Relaxed surfaces of Nd2CaSnC (P4/mmm)

Miller indices refer to the conventional cell with roughly a = 5.1 Å, c = 5.0 Å. A slab's termination, or an adsorbate's site, needn't be the most stable one. Unless it was free, the lattice is the bulk crystal's, which may come from another functional.

A (100) slab (2 C, 2 Ca, 4 Nd and 2 Sn atoms), relaxed in RPBE with the first 5 atoms held:
10
Lattice="5.0499 0 0 0 5.1547 0 0 0 23.2521" pbc="T T F"
Nd 2.525 0 10.337
Ca 0 2.577 10.337
C 2.525 2.577 10.337
Sn 0 0 12.915
Nd 2.525 2.577 12.915
Nd 2.525 2.577 7.887
Sn 0 0 8.115
C 2.525 2.577 15.361
Nd 2.525 0 15.463
Ca 0 2.577 15.527

A (100) slab (2 C, 2 Ca, 4 Nd and 2 Sn atoms), relaxed in RPBE with the first 5 atoms held:
10
Lattice="5.0499 0 0 0 5.1547 0 0 0 23.2521" pbc="T T F"
Nd 2.525 2.577 6.637
Sn 0 0 6.865
Nd 2.525 0 9.087
Ca 0 2.577 9.087
C 2.525 2.577 9.087
Nd 2.525 2.577 11.734
Sn 0 0 11.873
C 2.525 2.577 14.171
Nd 2.525 0 14.301
Ca 0 2.577 14.325

A (100) slab (2 C, 2 Ca, 4 Nd and 2 Sn atoms), relaxed in RPBE with the first 5 atoms held:
10
Lattice="5.0499 0 0 0 5.1547 0 0 0 23.2521" pbc="T T F"
Nd 2.525 0 6.539
Ca 0 2.577 6.476
C 2.525 2.577 6.642
Sn 0 0 9.087
Nd 2.525 2.577 9.087
Nd 2.525 0 11.68
Ca 0 2.577 11.75
C 2.525 2.577 11.873
Sn 0 0 13.953
Nd 2.525 2.577 14.234

A (100) slab with N added as an adsorbate (2 C, 2 Ca, 1 N, 4 Nd and 2 Sn atoms), relaxed in RPBE with the first 5 atoms held:
11
Lattice="5.0499 0 0 0 5.1547 0 0 0 23.2521" pbc="T T F"
Nd 2.525 2.577 6.637
Sn 0 0 6.865
Nd 2.525 0 9.087
Ca 0 2.577 9.087
C 2.525 2.577 9.087
Nd 2.527 2.578 11.725
Sn 5.047 0 12.079
C 2.521 2.575 14.113
Nd 2.515 0.001 14.446
Ca 5.047 2.571 14.633
N 2.513 2.57 15.407
